Relaxed structures: Cmcm ZrSi2(010) on Pm-3m TmAu(110)

4 cells of ZrSi2(010) on 3 of TmAu(110), with [101] along [1-10]; the film is strained by +1.4% and −4.5% in the plane and +1.6% along its normal. The learned potential PET-MAD placed the film on the substrate, for up to three pairs of terminations. DFT then relaxed up to 6 Å on each side of the interface, with the rest of the substrate held and the rest of the film rigid, and the same atoms of each slab alone.

The interface (15 Au, 32 Si, 15 Tm and 16 Zr atoms), relaxed in r2SCAN+rVV10:
78
Lattice="0 4.9633 0 -10.5287 0 0 0 0 38.4" pbc="T T F"
Tm -7.02 4.962 6.515
Tm -3.511 4.962 6.515
Tm -0.001 4.962 6.515
Au -8.779 2.479 6.824
Au -5.27 2.479 6.824
Au -1.76 2.479 6.824
Au -8.774 4.957 9.009
Au -5.265 4.957 9.009
Au -1.755 4.957 9.009
Tm -7.022 2.475 9.207
Tm -3.512 2.475 9.207
Tm -0.003 2.475 9.207
Tm -7.019 0 11.755
Tm -3.51 0 11.755
Tm 0 0 11.755
Au -8.774 2.482 11.755
Au -5.264 2.482 11.755
Au -1.755 2.482 11.755
Au -5.256 0.004 14.089
Au -8.782 4.95 14.091
Au -1.755 4.961 14.085
Tm -7.019 2.479 14.181
Tm -3.478 2.482 14.312
Tm -0.032 2.479 14.31
Au -8.627 2.488 16.616
Au -5.416 2.479 16.617
Tm -10.42 0.002 16.697
Tm -3.624 0 16.698
Tm -7.021 0.001 16.76
Au -1.758 2.482 17.052
Si -8.559 1.245 18.931
Si -5.482 1.24 18.936
Si -8.562 3.726 18.936
Si -5.484 3.721 18.932
Si -3.012 1.232 19.17
Si -0.5 1.233 19.174
Si -3.014 3.733 19.174
Si -0.503 3.734 19.169
Zr -7.022 0.001 21.026
Zr -9.642 2.486 21.22
Zr -4.402 2.48 21.22
Zr -1.757 0.001 21.328
Si -9.633 0.007 22.048
Si -7.022 2.483 22.033
Si -4.411 4.959 22.048
Si -1.758 2.483 22.091
Si -5.705 1.243 23.59
Si -0.441 1.243 23.59
Si -8.337 3.724 23.59
Si -3.073 3.724 23.59
Zr -8.339 1.243 24.43
Zr -3.075 1.243 24.43
Zr -5.707 3.724 24.43
Zr -0.443 3.724 24.43
Si -9.654 0.001 26.585
Si -7.024 0.001 26.584
Si -4.39 0.001 26.585
Si -1.76 0.001 26.584
Si -9.656 2.482 26.584
Si -7.022 2.482 26.585
Si -4.392 2.482 26.584
Si -1.758 2.482 26.585
Zr -5.709 1.243 28.712
Zr -0.445 1.243 28.712
Zr -8.341 3.724 28.712
Zr -3.077 3.724 28.712
Si -8.34 1.242 29.654
Si -3.076 1.242 29.654
Si -5.708 3.724 29.654
Si -0.443 3.724 29.654
Si -7.031 0.002 31.322
Si -1.766 0.002 31.322
Si -9.663 2.483 31.322
Si -4.399 2.483 31.322
Zr -9.662 0.002 31.719
Zr -4.398 0.002 31.719
Zr -7.03 2.484 31.719
Zr -1.766 2.484 31.719

The strained slab of Cmcm ZrSi2(010) alone (32 Si and 16 Zr atoms), relaxed in r2SCAN+rVV10:
48
Lattice="0 4.9633 0 -10.5287 0 0 0 0 25.92" pbc="T T F"
Si -8.37 1.233 6.6
Si -5.673 1.232 6.593
Si -3.105 1.233 6.6
Si -0.408 1.232 6.593
Si -8.324 3.706 6.596
Si -5.719 3.709 6.601
Si -3.059 3.707 6.595
Si -0.454 3.708 6.601
Zr -9.652 2.479 8.837
Zr -4.388 2.479 8.836
Zr -7.021 4.961 8.824
Zr -1.756 4.961 8.823
Si -7.02 2.48 9.605
Si -1.756 2.481 9.605
Si -9.653 4.962 9.605
Si -4.388 4.962 9.605
Si -5.704 1.239 11.16
Si -0.44 1.239 11.16
Si -8.336 3.72 11.16
Si -3.072 3.72 11.16
Zr -8.338 1.238 12.001
Zr -3.074 1.238 12.001
Zr -5.706 3.72 12.001
Zr -0.442 3.72 12.001
Si -9.655 2.478 14.155
Si -7.021 2.478 14.156
Si -4.391 2.478 14.155
Si -1.757 2.478 14.156
Si -9.653 4.96 14.156
Si -7.023 4.96 14.155
Si -4.389 4.96 14.156
Si -1.758 4.96 14.155
Zr -5.708 1.238 16.282
Zr -0.444 1.238 16.282
Zr -8.34 3.72 16.282
Zr -3.076 3.72 16.282
Si -8.339 1.238 17.224
Si -3.075 1.238 17.224
Si -5.707 3.72 17.224
Si -0.442 3.72 17.224
Si -9.662 2.479 18.892
Si -4.397 2.479 18.892
Si -7.03 4.961 18.892
Si -1.765 4.961 18.892
Zr -7.029 2.479 19.29
Zr -1.765 2.479 19.29
Zr -9.661 4.961 19.29
Zr -4.397 4.961 19.29

The interface (15 Au, 32 Si, 15 Tm and 16 Zr atoms), relaxed in r2SCAN+rVV10:
78
Lattice="0 4.9633 0 -10.5287 0 0 0 0 40.32" pbc="T T F"
Tm -7.02 4.962 7.178
Tm -3.511 4.962 7.178
Tm -0.001 4.962 7.178
Au -8.779 2.479 7.487
Au -5.27 2.479 7.487
Au -1.76 2.479 7.487
Au -8.774 4.957 9.672
Au -5.265 4.957 9.672
Au -1.755 4.957 9.672
Tm -7.022 2.475 9.87
Tm -3.512 2.475 9.87
Tm -0.003 2.475 9.87
Tm -7.019 0 12.418
Tm -3.51 0 12.418
Tm 0 0 12.418
Au -8.774 2.482 12.418
Au -5.264 2.482 12.418
Au -1.755 2.482 12.418
Au -5.265 0.095 14.773
Tm -7.03 2.518 14.875
Tm -3.505 2.519 14.879
Tm -0.004 2.506 14.9
Au -8.856 0.068 14.985
Au -1.683 0.067 14.987
Au -8.79 2.242 17.241
Au -1.746 2.244 17.246
Au -5.273 2.404 17.256
Tm -6.962 4.926 17.323
Tm -3.581 4.931 17.33
Tm -0.004 4.847 17.586
Si -5.277 0.845 19.429
Si -8.023 3.208 19.385
Si -2.544 3.201 19.385
Si -0.016 0.657 20.384
Zr -5.282 3.294 20.383
Zr -7.909 0.746 20.484
Zr -2.65 0.743 20.488
Zr -0.019 3.143 20.561
Si -6.574 1.998 22.595
Si -3.989 1.998 22.599
Si -9.212 4.457 22.642
Si -6.575 4.472 22.604
Si -3.988 4.471 22.601
Si -1.351 4.457 22.646
Si -9.212 1.97 22.658
Si -1.351 1.969 22.658
Zr -5.281 0.741 24.804
Zr -0.017 0.741 24.804
Zr -7.913 3.222 24.804
Zr -2.649 3.222 24.804
Si -7.912 0.74 25.644
Si -2.647 0.74 25.644
Si -5.279 3.222 25.644
Si -0.015 3.222 25.644
Si -9.226 1.983 27.178
Si -3.961 1.983 27.178
Si -6.593 4.464 27.178
Si -1.329 4.464 27.178
Zr -6.595 1.982 28.018
Zr -1.331 1.982 28.018
Zr -9.227 4.464 28.018
Zr -3.963 4.464 28.018
Si -7.915 0.746 30.172
Si -5.278 0.744 30.171
Si -2.65 0.746 30.172
Si -0.013 0.744 30.171
Si -7.91 3.225 30.171
Si -5.283 3.228 30.172
Si -2.646 3.225 30.171
Si -0.018 3.228 30.172
Zr -9.232 1.987 32.297
Zr -3.967 1.987 32.297
Zr -6.6 4.468 32.297
Zr -1.335 4.468 32.297
Si -6.6 1.987 32.968
Si -1.336 1.987 32.968
Si -9.232 4.468 32.968
Si -3.968 4.468 32.968

The strained slab of Cmcm ZrSi2(010) alone (32 Si and 16 Zr atoms), relaxed in r2SCAN+rVV10:
48
Lattice="0 4.9633 0 -10.5287 0 0 0 0 26.88" pbc="T T F"
Si -5.289 0.735 6.806
Si -0.025 0.735 6.805
Si -7.921 3.216 6.809
Si -2.657 3.216 6.808
Zr -7.921 0.735 7.521
Zr -2.657 0.735 7.521
Zr -5.289 3.216 7.521
Zr -0.025 3.216 7.521
Si -9.237 1.975 9.669
Si -6.605 1.975 9.668
Si -3.973 1.975 9.669
Si -1.34 1.975 9.668
Si -9.237 4.457 9.668
Si -6.605 4.457 9.669
Si -3.973 4.457 9.668
Si -1.341 4.457 9.669
Zr -5.289 0.734 11.834
Zr -0.024 0.734 11.834
Zr -7.921 3.216 11.834
Zr -2.657 3.216 11.834
Si -7.919 0.733 12.674
Si -2.655 0.733 12.674
Si -5.287 3.215 12.674
Si -0.023 3.215 12.674
Si -9.233 1.976 14.207
Si -3.969 1.976 14.207
Si -6.601 4.457 14.207
Si -1.337 4.457 14.207
Zr -6.603 1.976 15.048
Zr -1.339 1.976 15.048
Zr -9.235 4.457 15.048
Zr -3.971 4.457 15.048
Si -7.922 0.739 17.201
Si -5.285 0.737 17.201
Si -2.658 0.739 17.201
Si -0.021 0.737 17.201
Si -7.918 3.218 17.201
Si -5.29 3.221 17.201
Si -2.653 3.218 17.201
Si -0.026 3.221 17.201
Zr -9.239 1.98 19.326
Zr -3.975 1.98 19.326
Zr -6.607 4.461 19.326
Zr -1.343 4.461 19.326
Si -6.608 1.98 19.997
Si -1.344 1.98 19.997
Si -9.24 4.461 19.997
Si -3.976 4.461 19.997

The interface (15 Au, 32 Si, 15 Tm and 16 Zr atoms), relaxed in r2SCAN+rVV10:
78
Lattice="0 4.9633 0 -10.5287 0 0 0 0 40.32" pbc="T T F"
Tm -7.02 4.962 7.23
Tm -3.511 4.962 7.23
Tm -0.001 4.962 7.23
Au -8.779 2.479 7.539
Au -5.27 2.479 7.539
Au -1.76 2.479 7.539
Au -8.774 4.957 9.724
Au -5.265 4.957 9.724
Au -1.755 4.957 9.724
Tm -7.022 2.475 9.922
Tm -3.512 2.475 9.922
Tm -0.003 2.475 9.922
Tm -7.019 0 12.47
Tm -3.51 0 12.47
Tm 0 0 12.47
Au -8.774 2.482 12.47
Au -5.264 2.482 12.47
Au -1.755 2.482 12.47
Au -8.851 4.954 14.792
Au -5.271 4.957 14.81
Au -1.611 0 14.893
Tm -7.041 2.478 14.888
Tm -3.411 2.485 14.926
Tm -10.463 2.477 15.379
Tm -7.157 0 17.215
Tm -3.534 0.016 17.222
Au -5.289 2.504 17.151
Tm -0.115 4.956 17.854
Au -8.651 2.47 18.019
Au -2.147 2.501 18.127
Si -5.355 4.95 19.524
Zr -5.345 2.468 20.103
Zr -0.081 2.473 20.195
Zr -7.993 4.95 20.238
Zr -2.707 4.959 20.248
Si -7.93 2.474 20.948
Si -0.085 4.955 20.852
Si -2.759 2.472 20.951
Si -6.545 1.109 22.265
Si -4.149 3.832 22.27
Si -1.372 1.235 22.423
Si -9.32 3.713 22.418
Zr -9.263 1.228 23.277
Zr -4.013 1.298 23.301
Zr -6.682 3.645 23.3
Zr -1.429 3.718 23.279
Si -7.978 2.472 25.445
Si -5.347 2.472 25.444
Si -2.713 2.472 25.445
Si -0.083 2.472 25.444
Si -7.979 4.954 25.444
Si -5.345 4.954 25.445
Si -2.715 4.954 25.444
Si -0.081 4.954 25.445
Zr -6.664 1.232 27.599
Zr -1.4 1.232 27.599
Zr -9.297 3.713 27.599
Zr -4.032 3.713 27.599
Si -9.295 1.231 28.439
Si -4.03 1.231 28.439
Si -6.663 3.713 28.439
Si -1.398 3.713 28.439
Si -5.347 2.476 29.981
Si -0.083 2.476 29.981
Si -7.979 4.958 29.981
Si -2.715 4.958 29.981
Zr -7.982 2.475 30.777
Zr -2.718 2.475 30.777
Zr -5.35 4.956 30.777
Zr -0.085 4.956 30.777
Si -9.292 1.232 32.971
Si -6.668 1.234 32.969
Si -4.028 1.232 32.971
Si -1.403 1.234 32.969
Si -9.3 3.716 32.969
Si -6.66 3.713 32.971
Si -4.036 3.716 32.969
Si -1.395 3.713 32.971

The strained slab of Cmcm ZrSi2(010) alone (32 Si and 16 Zr atoms), relaxed in r2SCAN+rVV10:
48
Lattice="0 4.9633 0 -10.5287 0 0 0 0 26.88" pbc="T T F"
Si -5.339 4.957 6.63
Zr -2.801 0.016 7.568
Zr -5.339 2.475 7.561
Zr -0.075 2.475 7.625
Zr -7.877 4.934 7.568
Si -0.075 4.956 8.022
Si -7.947 2.463 8.284
Si -2.731 2.487 8.284
Si -6.552 1.104 9.625
Si -4.125 3.845 9.625
Si -1.346 1.212 9.727
Si -9.332 3.738 9.727
Zr -9.249 1.245 10.627
Zr -1.429 3.704 10.627
Zr -3.991 1.307 10.655
Zr -6.687 3.643 10.655
Si -7.97 2.474 12.795
Si -5.339 2.474 12.794
Si -2.705 2.474 12.795
Si -0.075 2.474 12.794
Si -7.971 4.956 12.794
Si -5.338 4.956 12.795
Si -2.707 4.956 12.794
Si -0.073 4.956 12.795
Zr -6.657 1.234 14.949
Zr -1.392 1.234 14.949
Zr -9.289 3.715 14.949
Zr -4.024 3.715 14.949
Si -9.287 1.233 15.788
Si -4.023 1.233 15.788
Si -6.655 3.715 15.788
Si -1.391 3.715 15.788
Si -5.339 2.478 17.33
Si -0.075 2.478 17.33
Si -7.971 4.96 17.33
Si -2.707 4.96 17.33
Zr -7.974 2.477 18.126
Zr -2.71 2.477 18.126
Zr -5.342 4.958 18.126
Zr -0.077 4.958 18.126
Si -9.284 1.234 20.32
Si -6.66 1.236 20.318
Si -4.02 1.234 20.32
Si -1.396 1.236 20.318
Si -9.292 3.718 20.318
Si -6.652 3.715 20.32
Si -4.028 3.718 20.318
Si -1.388 3.715 20.32
